Relaxed structures: Fm-3m ScAs(100) on Fm-3m ZrN(100)

9 cells of ScAs(100) on 13 of ZrN(100), with [01-1] along [015]; the film is strained by +0.6% and +0.6% in the plane and −0.1% along its normal. The learned potential PET-MAD placed the film on the substrate, for up to three pairs of terminations. DFT then relaxed up to 6 Å on each side of the interface, with the rest of the substrate held and the rest of the film rigid, and the same atoms of each slab alone.

The interface (45 As, 78 N, 45 Sc and 78 Zr atoms), relaxed in r2SCAN+rVV10:
246
Lattice="-9.716 -6.4773 0 6.4773 -9.716 0 0 0 40.32" pbc="T T F"
N -3.234 -12.954 7.433
N 0.004 -12.954 7.433
N -6.473 -9.715 7.433
N -3.234 -9.715 7.433
N 0.004 -9.715 7.433
N 3.243 -9.715 7.433
N -9.712 -6.476 7.433
N -6.473 -6.476 7.433
N -3.234 -6.476 7.433
N 0.004 -6.476 7.433
N 3.243 -6.476 7.433
N -3.234 -3.237 7.433
N 0.004 -3.237 7.433
Zr -1.618 -14.573 7.636
Zr -4.857 -11.335 7.636
Zr -1.618 -11.335 7.636
Zr 1.621 -11.335 7.636
Zr -8.095 -8.096 7.636
Zr -4.856 -8.096 7.636
Zr -1.618 -8.096 7.636
Zr 1.621 -8.096 7.636
Zr 4.859 -8.096 7.636
Zr -4.857 -4.858 7.636
Zr -1.618 -4.857 7.636
Zr 1.621 -4.857 7.636
Zr -1.618 -1.619 7.636
N -1.617 -14.575 9.788
Zr -3.239 -12.956 9.821
Zr -0.001 -12.956 9.821
N -4.856 -11.336 9.788
N -1.617 -11.336 9.788
N 1.621 -11.336 9.788
Zr -6.478 -9.717 9.821
Zr -3.239 -9.717 9.821
Zr 0 -9.717 9.821
Zr 3.238 -9.717 9.821
N -8.095 -8.097 9.788
N -4.856 -8.097 9.788
N -1.617 -8.097 9.788
N 1.621 -8.097 9.788
N 4.86 -8.097 9.788
Zr -6.478 -6.479 9.821
Zr -3.239 -6.478 9.821
Zr -0.001 -6.479 9.821
Zr 3.238 -6.478 9.821
N -4.856 -4.859 9.788
N -1.617 -4.859 9.788
N 1.621 -4.859 9.788
Zr -3.239 -3.24 9.821
Zr -0.001 -3.24 9.821
N -1.617 -1.62 9.788
Zr -0.001 -0.001 9.821
Zr -1.619 -14.574 12.097
N -3.239 -12.955 12.097
N 0 -12.955 12.097
Zr -4.858 -11.335 12.097
Zr -1.619 -11.335 12.097
Zr 1.619 -11.335 12.097
N -6.477 -9.716 12.097
N -3.239 -9.716 12.097
N 0 -9.716 12.097
N 3.239 -9.716 12.097
Zr -8.097 -8.097 12.097
Zr -4.858 -8.097 12.097
Zr -1.619 -8.097 12.097
Zr 1.619 -8.097 12.097
Zr 4.858 -8.097 12.097
N -6.477 -6.477 12.097
N -3.239 -6.477 12.097
N 0 -6.477 12.097
N 3.239 -6.477 12.097
Zr -4.858 -4.858 12.097
Zr -1.619 -4.858 12.097
Zr 1.619 -4.858 12.097
N -3.239 -3.239 12.097
N 0 -3.239 12.097
Zr -1.619 -1.619 12.097
N 0 0 12.097
N -1.619 -14.574 14.387
Zr -3.239 -12.955 14.387
Zr 0 -12.955 14.387
N -4.858 -11.335 14.387
N -1.619 -11.335 14.387
N 1.619 -11.335 14.387
Zr -6.477 -9.716 14.387
Zr -3.239 -9.716 14.387
Zr 0 -9.716 14.387
Zr 3.239 -9.716 14.387
N -8.097 -8.097 14.387
N -4.858 -8.097 14.387
N -1.619 -8.097 14.387
N 1.619 -8.097 14.387
N 4.858 -8.097 14.387
Zr -6.477 -6.477 14.387
Zr -3.239 -6.477 14.387
Zr 0 -6.477 14.387
Zr 3.239 -6.477 14.387
N -4.858 -4.858 14.387
N -1.619 -4.858 14.387
N 1.619 -4.858 14.387
Zr -3.239 -3.239 14.387
Zr 0 -3.239 14.387
N -1.619 -1.619 14.387
Zr 0 0 14.387
Zr -1.612 -14.6 16.682
N -3.234 -12.957 16.724
N -0.002 -12.949 16.736
Zr -4.84 -11.348 16.671
Zr -1.61 -11.322 16.67
Zr 1.625 -11.345 16.653
N -6.478 -9.721 16.721
N -3.237 -9.717 16.747
N 0.002 -9.713 16.721
N 3.239 -9.713 16.749
Zr -8.099 -8.091 16.652
Zr -4.868 -8.113 16.669
Zr -1.631 -8.089 16.667
Zr 1.645 -8.086 16.68
Zr 4.852 -8.1 16.651
N -9.713 -6.478 16.749
N -6.474 -6.485 16.74
N -3.241 -6.477 16.719
N -0.006 -6.479 16.739
N 3.246 -6.475 16.738
Zr -1.61 -4.854 16.653
Zr 1.594 -4.866 16.678
Zr -4.869 -4.833 16.676
N -3.242 -3.24 16.746
N 0.001 -3.241 16.745
Zr -1.621 -1.618 16.707
N 1.605 -11.339 18.824
N -8.08 -8.1 18.821
N 4.859 -8.083 18.815
N -1.618 -4.876 18.83
Zr -3.195 -13 18.905
N -4.825 -11.336 18.915
N -1.618 -11.307 18.904
Zr -6.514 -9.765 18.896
Zr 0.048 -9.681 18.893
N -4.855 -8.123 18.908
N -1.643 -8.099 18.9
Zr -3.279 -6.439 18.884
N -1.61 -14.619 18.988
Zr -0.033 -12.937 18.977
Zr -3.235 -9.714 19.042
Zr 3.236 -9.723 18.993
Zr 6.463 -9.719 18.99
N 1.657 -8.084 18.983
Zr -6.449 -6.502 18.987
Zr -0.019 -6.506 18.986
Zr 3.263 -6.445 18.978
N 1.581 -4.863 18.962
N -4.865 -4.827 18.958
Zr -3.228 -3.243 18.988
Zr -0.001 -3.22 18.984
N -1.627 -1.616 19.174
As -1.116 -12.865 21.805
As 2.089 -10.697 21.761
As 5.383 -8.556 21.753
As -0.077 -7.482 21.817
As -5.446 -6.445 21.812
As 3.219 -5.335 21.8
As -2.243 -4.28 21.769
As 1.052 -2.131 21.762
Sc -1.656 -1.572 21.753
As -3.278 -9.652 21.877
Sc 2.589 -8.036 22.02
Sc -8.139 -5.809 22.017
Sc 0.548 -4.798 22.044
Sc -4.902 -3.768 22.047
Sc -3.859 -12.323 22.128
Sc -0.612 -10.223 22.144
Sc -5.957 -9.081 22.139
Sc -2.717 -6.978 22.155
Sc 2.153 -10.72 24.646
Sc 5.362 -8.612 24.641
As 2.665 -8.033 24.643
As -8.143 -5.885 24.641
Sc -2.214 -4.215 24.649
Sc 0.994 -2.103 24.645
As -1.666 -1.556 24.56
Sc -1.111 -12.905 24.672
As -3.819 -12.365 24.688
As -0.574 -10.19 24.696
Sc -3.284 -9.658 24.701
As -5.995 -9.12 24.694
Sc -0.032 -7.478 24.675
As -2.749 -6.944 24.701
Sc -5.463 -6.408 24.675
Sc 3.187 -5.352 24.672
As 0.486 -4.795 24.653
As -4.904 -3.707 24.654
As -1.125 -12.893 27.377
Sc -3.824 -12.353 27.377
As 2.114 -10.733 27.377
Sc -0.585 -10.194 27.377
As -3.284 -9.654 27.377
Sc -5.983 -9.114 27.377
As 5.352 -8.574 27.377
Sc 2.653 -8.034 27.377
As -0.046 -7.495 27.377
Sc -2.744 -6.955 27.377
As -5.443 -6.415 27.377
Sc -8.142 -5.875 27.377
As 3.193 -5.336 27.377
Sc 0.494 -4.796 27.377
As -2.205 -4.256 27.377
Sc -4.904 -3.716 27.377
As 1.034 -2.097 27.377
Sc -1.665 -1.557 27.377
Sc -1.124 -12.89 30.11
As -3.825 -12.352 30.088
Sc 2.115 -10.731 30.11
As -0.586 -10.193 30.088
Sc -3.283 -9.651 30.11
As -5.984 -9.113 30.088
Sc 5.353 -8.572 30.11
As 2.652 -8.033 30.088
Sc -0.044 -7.492 30.11
As -2.745 -6.954 30.088
Sc -5.442 -6.413 30.11
As -8.143 -5.874 30.088
Sc 3.194 -5.333 30.11
As 0.493 -4.795 30.088
Sc -2.203 -4.253 30.11
As -4.904 -3.715 30.088
Sc 1.035 -2.094 30.11
As -1.666 -1.556 30.088
Sc -3.825 -12.346 32.72
Sc -0.586 -10.187 32.72
Sc -5.984 -9.108 32.72
Sc 2.653 -8.028 32.72
Sc -2.745 -6.948 32.72
Sc -8.143 -5.869 32.72
Sc 0.494 -4.789 32.72
Sc -4.904 -3.71 32.72
Sc -1.665 -1.551 32.72
As -1.123 -12.889 32.899
As 2.115 -10.73 32.899
As -3.282 -9.65 32.899
As 5.354 -8.571 32.899
As -0.044 -7.491 32.899
As -5.441 -6.412 32.899
As 3.195 -5.332 32.899
As -2.203 -4.253 32.899
As 1.036 -2.093 32.899

The strained slab of Fm-3m ScAs(100) alone (45 As and 45 Sc atoms), relaxed in r2SCAN+rVV10:
90
Lattice="-9.716 -6.4773 0 6.4773 -9.716 0 0 0 25.6" pbc="T T F"
As -1.117 -12.897 7.28
As 2.121 -10.738 7.279
As -3.276 -9.657 7.285
As 5.359 -8.579 7.279
As -0.038 -7.499 7.279
As -5.435 -6.42 7.279
As 3.202 -5.339 7.278
As -2.196 -4.26 7.277
As 1.041 -2.101 7.279
Sc -3.817 -12.353 7.459
Sc -0.581 -10.194 7.459
Sc -5.982 -9.113 7.458
Sc 2.661 -8.034 7.457
Sc -2.738 -6.955 7.458
Sc -8.137 -5.876 7.458
Sc 0.498 -4.798 7.458
Sc -4.9 -3.717 7.458
Sc -1.66 -1.559 7.457
Sc -1.119 -12.899 10.066
As -3.818 -12.359 10.091
Sc 2.118 -10.737 10.063
As -0.579 -10.2 10.09
Sc -3.278 -9.661 10.061
As -5.978 -9.12 10.091
Sc 5.356 -8.582 10.065
As 2.658 -8.039 10.09
Sc -0.04 -7.5 10.066
As -2.738 -6.961 10.091
Sc -5.437 -6.422 10.065
As -8.137 -5.882 10.091
Sc 3.198 -5.34 10.065
As 0.498 -4.801 10.09
Sc -2.197 -4.262 10.064
As -4.897 -3.724 10.09
Sc 1.039 -2.101 10.066
As -1.661 -1.563 10.09
As -1.118 -12.9 12.801
Sc -3.817 -12.36 12.801
As 2.121 -10.741 12.801
Sc -0.578 -10.201 12.801
As -3.277 -9.661 12.801
Sc -5.976 -9.121 12.801
As 5.359 -8.582 12.801
Sc 2.661 -8.042 12.801
As -0.038 -7.502 12.801
Sc -2.737 -6.962 12.801
As -5.436 -6.422 12.801
Sc -8.135 -5.883 12.801
As 3.2 -5.343 12.801
Sc 0.501 -4.803 12.801
As -2.197 -4.263 12.801
Sc -4.896 -3.724 12.801
As 1.041 -2.104 12.801
Sc -1.658 -1.564 12.801
Sc -1.117 -12.897 15.535
As -3.818 -12.359 15.512
Sc 2.122 -10.738 15.535
As -0.579 -10.2 15.512
Sc -3.276 -9.659 15.535
As -5.977 -9.12 15.512
Sc 5.361 -8.579 15.535
As 2.66 -8.041 15.512
Sc -0.037 -7.499 15.535
As -2.738 -6.961 15.512
Sc -5.435 -6.42 15.535
As -8.136 -5.882 15.512
Sc 3.201 -5.34 15.535
As 0.5 -4.802 15.512
Sc -2.196 -4.261 15.535
As -4.897 -3.722 15.512
Sc 1.042 -2.102 15.535
As -1.659 -1.563 15.512
Sc -3.817 -12.353 18.145
Sc -0.579 -10.194 18.145
Sc -5.976 -9.115 18.145
Sc 2.66 -8.035 18.145
Sc -2.738 -6.956 18.145
Sc -8.136 -5.876 18.145
Sc 0.501 -4.796 18.145
Sc -4.897 -3.717 18.145
Sc -1.658 -1.558 18.145
As -1.116 -12.896 18.323
As 2.123 -10.737 18.323
As -3.275 -9.657 18.323
As 5.361 -8.578 18.323
As -0.037 -7.498 18.323
As -5.434 -6.419 18.323
As 3.202 -5.339 18.323
As -2.196 -4.26 18.323
As 1.043 -2.1 18.323
